Relaxed crystal structures

PbF2 (Pnma), relaxed in PBE:
{"group": "Pnma", "cell": {"a": 6.582, "b": 3.95, "c": 7.834}, "sites": [["Pb", "4c", 0.2577, 0.25, 0.0963], ["F", "4c", 0.8583, 0.25, 0.0718], ["F", "4c", 0.4843, 0.25, 0.8538]]}

PbF2 (P42/mnm), relaxed in PBE:
{"group": "P4_2/mnm", "cell": {"a": 5.687, "c": 3.948}, "sites": [["Pb", "2a", 0, 0, 0], ["F", "4f", 0.3077, 0.3077, 0]]}

PbF3 (R-3), relaxed in PBE:
{"group": "R-3", "cell": {"a": 6.286, "c": 15.788}, "sites": [["Pb", "3a", 0, 0, 0], ["Pb", "3b", 0, 0, 0.5], ["F", "18f", 0.2198, 0.3074, 0.0772]]}

PbF4 (I41/a), relaxed in PBE:
{"group": "I4_1/a", "origin": 2, "cell": {"a": 10.989, "c": 6.263}, "sites": [["Pb", "8c", 0, 0, 0], ["F", "16f", 0.1431, 0.1394, 0.025], ["F", "16f", 0.0758, 0.9095, 0.24]]}

PbF4 (C2/c), relaxed in PBE:
{"group": "C2/c", "cell": {"a": 11.828, "b": 8.587, "c": 9.965, "beta": 99.49}, "sites": [["Pb", "8f", 0.8909, 0.817, 0.0643], ["F", "4a", 0, 0, 0], ["F", "4e", 0, 0.7321, 0.25], ["F", "8f", 0.7422, 0.8546, 0.9018], ["F", "8f", 0.8336, 0.9757, 0.1825], ["F", "8f", 0.9643, 0.668, 0.9531]]}

PbF4 (I4122), relaxed in PBE:
{"group": "I4_122", "cell": {"a": 9.89, "c": 13.044}, "sites": [["Pb", "8d", 0.1273, 0.1273, 0], ["F", "8c", 0, 0, 0.101], ["F", "8f", 0.2148, 0.25, 0.125], ["F", "16g", 0.2758, 0.993, 0.0138]]}

PbF4 (F222), relaxed in PBE:
{"group": "F222", "cell": {"a": 20.608, "b": 12.675, "c": 7.79}, "sites": [["Pb", "4a", 0, 0, 0], ["Pb", "8e", 0.1722, 0, 0], ["Pb", "4c", 0.25, 0.25, 0.25], ["F", "8g", 0, 0, 0.2553], ["F", "16k", 0.086, 0.1051, 0.0058], ["F", "16k", 0.1759, 0.9782, 0.2532], ["F", "16k", 0.2399, 0.132, 0.043], ["F", "8j", 0.1535, 0.25, 0.25]]}

PbF4 (P-1), relaxed in PBE:
{"group": "P-1", "cell": {"a": 7.237, "b": 7.144, "c": 11.419, "alpha": 116.81, "beta": 93.56, "gamma": 69.48}, "sites": [["Pb", "2i", 0.2015, 0.0717, 0.0798], ["Pb", "2i", 0.4215, 0.2026, 0.4404], ["F", "1d", 0.5, 0, 0], ["F", "1h", 0.5, 0.5, 0.5], ["F", "2i", 0.2314, 0.2518, 0.2923], ["F", "2i", 0.1092, 0.8957, 0.8839], ["F", "2i", 0.6101, 0.1083, 0.5803], ["F", "2i", 0.3093, 0.7914, 0.0992], ["F", "2i", 0.1113, 0.3641, 0.0755], ["F", "2i", 0.1871, 0.3923, 0.5768], ["F", "2i", 0.6482, 0.028, 0.2978]]}
